Relaxed structures: I-4 ZnGa2S4(100) on I-4 Cu2ZnSnS4(100)

1 cell of ZnGa2S4(100) on 1 of Cu2ZnSnS4(100), with [010] along [010]; the film is strained by +4.2% and +2.2% in the plane and −3.6% along its normal. The learned potential PET-MAD placed the film on the substrate, for up to three pairs of terminations. DFT then relaxed up to 6 Å on each side of the interface, with the rest of the substrate held and the rest of the film rigid, and the same atoms of each slab alone.

The interface (18 Cu, 14 Ga, 64 S, 9 Sn and 16 Zn atoms), relaxed in r2SCAN+rVV10:
121
Lattice="5.3958 0 0 0 10.7689 0 0 0 56" pbc="T T F"
S 1.429 9.623 6.738
S 3.938 6.584 6.802
Sn 2.661 8.156 8.051
Cu 0.255 10.191 8.444
Zn 5.148 5.97 8.502
Cu 2.686 2.675 9.269
S 1.24 1.166 9.595
S 4.138 4.163 9.648
S 1.423 6.748 9.745
S 4.058 9.38 9.726
Cu 2.729 5.372 11.023
Cu 0.019 8.05 11.006
Zn 2.709 10.719 11.02
Sn 0.029 2.676 11.111
S 4.102 6.687 12.322
S 1.262 9.462 12.36
S 3.975 1.28 12.485
S 1.463 4.11 12.456
Cu 0 0 13.749
Cu 2.698 2.692 13.749
Zn 0 5.385 13.749
Sn 2.698 8.077 13.749
S 1.393 1.3 15.019
S 3.968 4.085 15.054
S 4.125 9.469 15.141
S 1.305 6.684 15.176
Zn 2.698 0 16.447
Sn 0 2.692 16.447
Cu 2.698 5.385 16.447
Cu 0 8.077 16.447
S 4.091 6.684 17.717
S 1.428 4.085 17.839
S 1.27 9.469 17.752
S 4.003 1.3 17.874
Cu 0 0 19.144
Cu 2.698 2.692 19.144
Zn 0 5.385 19.144
Sn 2.698 8.077 19.144
S 1.393 1.3 20.415
S 3.968 4.085 20.449
S 4.125 9.469 20.537
S 1.305 6.684 20.572
Zn 2.698 0 21.842
Sn 0 2.692 21.842
Cu 2.698 5.385 21.842
Cu 0 8.077 21.842
S 4.091 6.684 23.113
S 1.27 9.469 23.147
S 1.428 4.085 23.235
S 4.003 1.3 23.27
Cu 0 0 24.54
Cu 2.698 2.692 24.54
Zn 0 5.385 24.54
Sn 2.698 8.077 24.54
S 1.395 1.296 25.804
S 3.964 4.088 25.842
S 4.125 9.47 25.933
S 1.305 6.685 25.97
Sn 5.393 2.689 27.222
Cu 2.704 5.393 27.24
Cu 0.001 8.079 27.232
Zn 2.692 10.764 27.237
S 4.095 6.693 28.51
S 1.256 9.473 28.549
S 1.432 4.075 28.613
S 4.005 1.297 28.655
Cu 2.687 2.678 29.915
Zn 0.014 5.373 29.921
Sn 2.695 8.089 29.924
Cu 5.387 0.013 29.952
S 1.344 1.367 31.227
S 4.049 3.987 31.218
S 1.276 6.723 31.324
S 4.105 9.491 31.323
Ga 2.702 0.052 32.544
Ga 5.385 2.685 32.543
Zn 2.695 5.343 32.558
S 1.357 9.394 33.743
S 4.082 6.781 33.784
S 4.017 1.395 33.855
S 1.314 4 33.881
Ga 5.386 5.423 35.092
Ga 2.692 8.082 35.072
Zn 0 10.735 35.094
S 1.377 1.398 36.34
S 4.051 4.007 36.304
S 1.31 6.788 36.38
S 4.021 9.382 36.421
Ga 2.687 0.03 37.632
Ga 5.387 2.698 37.633
Zn 2.687 5.367 37.635
S 1.347 9.391 38.846
S 4 1.395 38.929
S 4.075 6.784 38.879
S 1.331 4.005 38.969
Ga 5.385 5.415 40.177
Ga 2.689 8.083 40.178
Zn 5.385 10.751 40.18
S 1.378 1.399 41.425
S 4.045 4.007 41.392
S 1.302 6.78 41.474
S 4.029 9.39 41.514
Ga 2.687 0.03 42.722
Ga 5.387 2.698 42.724
Zn 2.687 5.367 42.725
S 1.353 9.356 43.911
S 4.011 1.371 44.02
S 4.061 6.806 43.968
S 1.317 4.03 44.055
Zn 0.001 10.674 45.241
Ga 5.357 5.446 45.267
Ga 2.664 8.065 45.284
S 1.256 1.406 46.49
S 4.114 3.99 46.481
S 1.302 6.771 46.605
S 3.99 9.384 46.648
Ga 3.005 0.486 47.471
Zn 2.367 4.933 47.577
Ga 0.021 2.769 48.032
S 4.062 1.346 49.146
S 1.296 4.042 49.265

The strained slab of I-4 ZnGa2S4(100) alone (14 Ga, 28 S and 7 Zn atoms), relaxed in r2SCAN+rVV10:
49
Lattice="5.3958 0 0 0 10.7689 0 0 0 32" pbc="T T F"
S 4.087 4.047 6.905
S 1.31 1.341 7.036
Ga 5.354 2.769 8.131
Zn 3 4.92 8.596
Ga 2.378 0.493 8.709
S 1.393 9.38 9.525
S 4.067 6.773 9.572
S 4.12 1.402 9.69
S 1.256 3.988 9.698
Ga 0.016 5.448 10.904
Ga 2.71 8.065 10.893
Zn 5.375 10.668 10.934
S 4.061 4.027 12.124
S 1.366 1.371 12.153
S 1.313 6.806 12.207
S 4.022 9.352 12.266
Ga 2.687 0.029 13.451
Ga 5.387 2.697 13.453
Zn 2.687 5.365 13.454
S 3.999 1.394 14.749
S 4.075 6.782 14.699
S 1.347 9.39 14.666
S 1.331 4.004 14.789
Ga 5.385 5.413 15.996
Ga 2.689 8.081 15.998
Zn 5.385 10.75 16
S 1.377 1.398 17.244
S 4.045 4.005 17.211
S 1.302 6.778 17.294
S 4.029 9.388 17.334
Ga 2.687 0.029 18.542
Ga 5.387 2.697 18.543
Zn 2.687 5.365 18.545
S 1.353 9.354 19.73
S 4.011 1.369 19.84
S 4.06 6.805 19.788
S 1.317 4.028 19.874
Ga 5.356 5.444 21.087
Ga 2.663 8.064 21.104
Zn 0 10.672 21.06
S 1.256 1.404 22.31
S 4.114 3.988 22.301
S 1.302 6.77 22.425
S 3.989 9.382 22.467
Ga 3.005 0.485 23.29
Zn 2.367 4.931 23.397
Ga 0.021 2.768 23.852
S 4.062 1.344 24.966
S 1.295 4.04 25.085

The interface (18 Cu, 14 Ga, 64 S, 9 Sn and 16 Zn atoms), relaxed in r2SCAN+rVV10:
121
Lattice="5.3958 0 0 0 10.7689 0 0 0 56" pbc="T T F"
S 1.843 4.797 6.863
S 3.369 6.274 6.966
Sn 2.123 8.341 8.077
Zn 5.387 5.524 8.252
Cu 2.264 3.329 8.452
Cu 0.347 10.395 8.842
S 1.499 1.409 9.385
S 4.068 4.079 9.538
S 4.008 9.297 9.55
S 1.252 6.74 9.761
Zn 2.773 10.751 10.848
Sn 0.036 2.68 10.94
Cu 2.706 5.37 10.856
Cu 5.345 8.118 11.003
S 4.066 6.667 12.207
S 1.294 9.521 12.218
S 4.011 1.289 12.333
S 1.458 4.083 12.316
Cu 0 0 13.613
Cu 2.698 2.692 13.613
Zn 0 5.385 13.613
Sn 2.698 8.077 13.613
S 1.393 1.3 14.883
S 3.968 4.085 14.918
S 1.305 6.684 15.04
S 4.125 9.469 15.006
Zn 2.698 0 16.311
Sn 0 2.692 16.311
Cu 2.698 5.385 16.311
Cu 0 8.077 16.311
S 4.091 6.684 17.581
S 1.27 9.469 17.616
S 4.003 1.3 17.738
S 1.428 4.085 17.703
Cu 0 0 19.009
Cu 2.698 2.692 19.009
Zn 0 5.385 19.009
Sn 2.698 8.077 19.009
S 1.393 1.3 20.279
S 3.968 4.085 20.314
S 1.305 6.684 20.436
S 4.125 9.469 20.401
Zn 2.698 0 21.706
Sn 0 2.692 21.706
Cu 2.698 5.385 21.706
Cu 0 8.077 21.706
S 4.091 6.684 22.977
S 1.27 9.469 23.012
S 4.003 1.3 23.134
S 1.428 4.085 23.099
Cu 0 0 24.404
Cu 2.698 2.692 24.404
Zn 0 5.385 24.404
Sn 2.698 8.077 24.404
S 1.386 1.307 25.667
S 3.969 4.085 25.708
S 1.307 6.683 25.836
S 4.128 9.469 25.794
Zn 2.712 0.024 27.078
Sn 0.012 2.709 27.109
Cu 2.702 5.381 27.106
Cu 5.391 8.072 27.097
S 4.106 6.675 28.374
S 1.262 9.493 28.384
S 3.992 1.318 28.519
S 1.444 4.082 28.504
Sn 2.641 8.035 29.727
Cu 0.023 0.051 29.77
Cu 2.722 2.716 29.843
Zn 5.347 5.289 29.848
S 1.333 1.364 31.097
S 4.067 9.539 31.125
S 3.991 4.045 31.165
S 1.325 6.66 31.185
Ga 5.322 2.733 32.361
Ga 2.652 0.102 32.46
Zn 0.03 8.095 32.465
S 1.326 4.092 33.61
S 4.087 1.323 33.728
S 3.999 6.698 33.66
S 1.373 9.482 33.758
Ga 0.002 5.387 34.944
Zn 2.688 2.756 34.953
Ga 2.708 8.06 34.975
S 1.314 1.325 36.213
S 1.373 6.702 36.25
S 4.036 9.485 36.178
S 4.057 4.105 36.297
Ga 2.696 0.023 37.506
Ga 0.001 2.691 37.505
Zn 0.001 8.123 37.508
S 1.341 4.099 38.72
S 4.084 1.326 38.802
S 4.008 6.707 38.753
S 1.357 9.485 38.842
Zn 2.699 2.739 40.053
Ga 5.394 5.408 40.051
Ga 2.699 8.076 40.05
S 1.31 1.322 41.298
S 1.386 6.711 41.347
S 4.038 9.484 41.265
S 4.055 4.101 41.387
Ga 2.696 0.023 42.597
Ga 0.001 2.691 42.595
Zn 0.001 8.123 42.599
S 1.335 4.134 43.784
S 4.023 6.684 43.841
S 4.072 1.351 43.893
S 1.371 9.461 43.928
Zn 2.687 2.816 45.114
Ga 2.727 8.044 45.141
Ga 0.024 5.425 45.157
S 1.432 1.316 46.363
S 3.969 9.5 46.355
S 4.094 4.107 46.521
S 1.386 6.719 46.478
Ga 5.079 2.235 47.344
Zn 0.321 8.557 47.451
Ga 2.667 10.721 47.905
S 4.022 1.376 49.019
S 1.393 9.449 49.138
